Relaxed crystal structures

Na2ReBr6 (R-3), relaxed in r2SCAN+rVV10:
{"group": "R-3", "cell": {"a": 7.028, "c": 17.907}, "sites": [["Na", "6c", 0, 0, 0.3163], ["Re", "3a", 0, 0, 0], ["Br", "18f", 0.0315, 0.3059, 0.0826]]}

GdHCl2 (P63/mmc), relaxed in r2SCAN+rVV10:
{"group": "P6_3/mmc", "cell": {"a": 3.782, "c": 12.927}, "sites": [["Gd", "2b", 0, 0, 0.25], ["H", "2c", "1/3", "2/3", 0.25], ["Cl", "4f", "1/3", "2/3", 0.6139]]}

GdHCl2 (P21/m), relaxed in r2SCAN+rVV10:
{"group": "P2_1/m", "cell": {"a": 6.114, "b": 3.704, "c": 7.328, "beta": 94.39}, "sites": [["Gd", "2e", 0.9913, 0.25, 0.2175], ["H", "2e", 0.9081, 0.25, 0.9258], ["Cl", "2e", 0.7799, 0.25, 0.5576], ["Cl", "2e", 0.3307, 0.25, 0.8397]]}

Bi2MnTe4 (R-3m), relaxed in optB88-vdW:
{"group": "R-3m", "cell": {"a": 4.346, "c": 41.491}, "sites": [["Bi", "6c", 0, 0, 0.4222], ["Mn", "3a", 0, 0, 0], ["Te", "6c", 0, 0, 0.1314], ["Te", "6c", 0, 0, 0.2968]]}

Li2ReBr6 (R-3), relaxed in r2SCAN+rVV10:
{"group": "R-3", "cell": {"a": 6.554, "c": 18.368}, "sites": [["Li", "6c", 0, 0, 0.3319], ["Re", "3a", 0, 0, 0], ["Br", "18f", 0.0037, 0.3151, 0.0799]]}
